Relaxed surfaces of Na2Pt3Sb (P63/mmc)

Miller indices refer to the conventional cell with roughly a = 5.6 Å, c = 8.5 Å. A slab's termination, or an adsorbate's site, needn't be the most stable one. Unless it was free, the lattice is the bulk crystal's, which may come from another functional.

A (0001) slab (16 Na, 24 Pt and 8 Sb atoms), relaxed in r2SCAN:
48
Lattice="5.5506 0 0 0 9.6139 0 0 0 31.6609" pbc="T T F"
Sb 0 9.609 7.503
Na 2.775 1.851 7.972
Na 0 6.271 8.088
Pt 0 1.763 9.408
Pt 1.486 8.727 9.448
Pt 4.064 8.727 9.448
Pt 1.346 4.001 9.703
Pt 4.205 4.001 9.703
Pt 2.775 6.431 9.697
Na 2.775 1.577 10.948
Na 0 6.441 11.032
Sb 0 0.02 11.502
Sb 2.775 4.822 11.713
Na 2.775 8.033 12.248
Na 0 3.192 12.263
Pt 1.439 0.836 13.673
Pt 4.111 0.836 13.673
Pt 2.775 3.117 13.739
Pt 0 7.957 13.697
Pt 1.317 5.652 13.773
Pt 4.234 5.652 13.773
Na 0 3.216 15.229
Na 2.775 8.009 15.187
Sb 0 0.024 15.786
Sb 2.775 4.783 15.874
Na 2.775 1.591 16.432
Na 0 6.412 16.474
Pt 0 1.69 17.921
Pt 1.459 8.769 17.888
Pt 4.092 8.769 17.888
Pt 1.336 3.971 17.988
Pt 4.215 3.971 17.988
Pt 2.775 6.464 17.964
Na 2.775 1.615 19.398
Na 0 6.388 19.413
Sb 0 9.599 19.948
Sb 2.775 4.787 20.159
Na 2.775 7.98 20.629
Na 0 3.23 20.713
Pt 1.429 0.805 21.958
Pt 4.121 0.805 21.958
Pt 0 7.99 21.964
Pt 1.289 5.694 22.213
Pt 4.262 5.694 22.213
Pt 2.775 3.044 22.252
Na 2.775 8.15 23.573
Na 0 2.956 23.689
Sb 2.775 4.812 24.158

A (0001) slab (8 Na, 12 Pt and 4 Sb atoms), relaxed in r2SCAN with the first 12 atoms held:
24
Lattice="5.5506 0 0 -2.7753 4.8069 0 0 0 31.0364" pbc="T T F"
Sb 0 0 11.62
Na 0 3.205 12.245
Pt 1.45 0.837 13.725
Pt 4.1 0.837 13.725
Pt 2.775 3.132 13.725
Na 0 3.205 15.206
Sb 0 0 15.83
Na 2.775 1.602 16.455
Pt 0 1.675 17.936
Pt -1.325 3.97 17.936
Pt 1.325 3.97 17.936
Na 2.775 1.602 19.416
Sb 0 0 7.58
Na 2.775 1.602 7.965
Pt 0 1.704 9.548
Pt -1.3 3.955 9.548
Pt 1.3 3.955 9.548
Na 2.775 1.602 10.983
Sb 0 0 20.011
Na 0 3.205 20.624
Pt 1.432 0.827 22.041
Pt 4.119 0.827 22.041
Pt 2.775 3.154 22.041
Na 0 3.205 23.505

A (10-12) slab (16 Na, 24 Pt and 8 Sb atoms), relaxed in r2SCAN:
48
Lattice="5.5506 0 0 0 12.7801 0 0 0 27.3725" pbc="T T F"
Na 0 2.796 7.453
Na 2.775 10.166 8.077
Pt 1.345 0.054 8.2
Pt 4.205 0.054 8.2
Pt 0 5.812 8.825
Sb 0 8.344 8.831
Sb 2.775 2.044 8.919
Na 2.775 6.56 9.382
Pt 0 10.928 9.368
Pt 1.319 3.926 10.043
Pt 4.231 3.926 10.043
Na 0 1.141 10.537
Na 2.775 11.857 10.6
Pt 1.471 9.043 10.951
Pt 4.079 9.043 10.951
Pt 2.775 2.02 11.615
Na 0 6.381 11.593
Sb 0 11.001 12.091
Sb 2.775 4.703 12.166
Pt 2.775 7.362 12.551
Na 0 3.116 12.706
Pt 1.443 0.28 13.095
Pt 4.108 0.28 13.095
Na 2.775 10.279 13.612
Na 0 8.297 13.76
Pt 1.333 5.516 14.278
Pt 4.218 5.516 14.278
Na 2.775 2.68 14.666
Pt 0 11.214 14.822
Sb 0 1.093 15.207
Sb 2.775 7.575 15.281
Pt 0 3.776 15.757
Na 2.775 12.195 15.779
Pt 1.304 9.533 16.421
Pt 4.246 9.533 16.421
Na 2.775 4.655 16.836
Na 0 6.719 16.772
Pt 1.456 1.87 17.329
Pt 4.095 1.87 17.329
Pt 2.775 7.648 18.005
Na 0 12.016 17.99
Sb 0 3.752 18.454
Sb 2.775 10.232 18.542
Pt 2.775 12.764 18.548
Pt 1.43 5.741 19.172
Pt 4.121 5.741 19.172
Na 0 8.41 19.296
Na 2.775 3 19.92

A (10-13) slab (20 Na, 30 Pt and 10 Sb atoms), relaxed in r2SCAN with the first 19 atoms held:
60
Lattice="5.5506 0 0 2.7753 16.6992 0 0 0 26.7007" pbc="T T F"
Na 2.775 11.479 11.181
Pt 4.1 14.333 11.229
Pt 7.001 14.333 11.229
Na 2.775 0.424 11.314
Pt 5.551 4.631 12.019
Sb 2.775 8.397 12.258
Pt 5.551 12.163 12.496
Na 2.775 16.37 13.201
Pt 1.45 2.461 13.286
Pt 4.1 2.461 13.286
Na 2.775 5.315 13.334
Sb 5.551 14.671 13.47
Na 5.551 7.328 13.605
Pt 4.226 10.182 13.653
Pt 6.875 10.182 13.653
Na 2.775 12.973 13.738
Pt 2.775 0.48 14.443
Sb 5.551 4.246 14.682
Pt 2.775 8.012 14.92
Sb 5.55 0.214 7.443
Pt 2.775 3.886 8.049
Na 5.551 8.215 8.121
Na 2.775 13.494 8.382
Sb 2.775 6.327 8.61
Na 5.551 4.474 8.736
Pt 4.126 10.804 8.712
Pt 6.975 10.803 8.712
Na 5.55 15.729 8.731
Pt 1.483 1.785 8.852
Pt 4.068 1.785 8.852
Pt 2.776 8.761 9.576
Sb 5.551 12.598 9.842
Pt 2.775 16.256 10.008
Pt 1.303 6.632 10.813
Pt 4.248 6.632 10.812
Na 2.775 3.879 10.866
Na 5.551 9.437 10.929
Sb 5.551 2.087 11.046
Na 5.551 12.21 15.588
Na 5.55 1.13 15.686
Pt 4.099 14.966 15.744
Pt 7.001 14.965 15.744
Sb 2.775 10.498 15.822
Na 2.775 3.207 15.977
Pt 1.47 6.032 16.134
Pt 4.08 6.032 16.134
Na 5.551 8.785 16.099
Pt 2.775 12.938 16.811
Sb 5.551 16.683 17.126
Pt 5.55 3.907 17.363
Pt 4.195 10.834 17.935
Pt 6.906 10.834 17.935
Pt 1.347 1.833 18.162
Pt 4.203 1.833 18.163
Na 2.775 8.166 18.243
Na 5.55 13.466 18.183
Sb 5.55 6.355 18.344
Na 2.775 15.86 18.455
Na 2.775 4.417 18.79
Pt 5.551 8.82 18.903
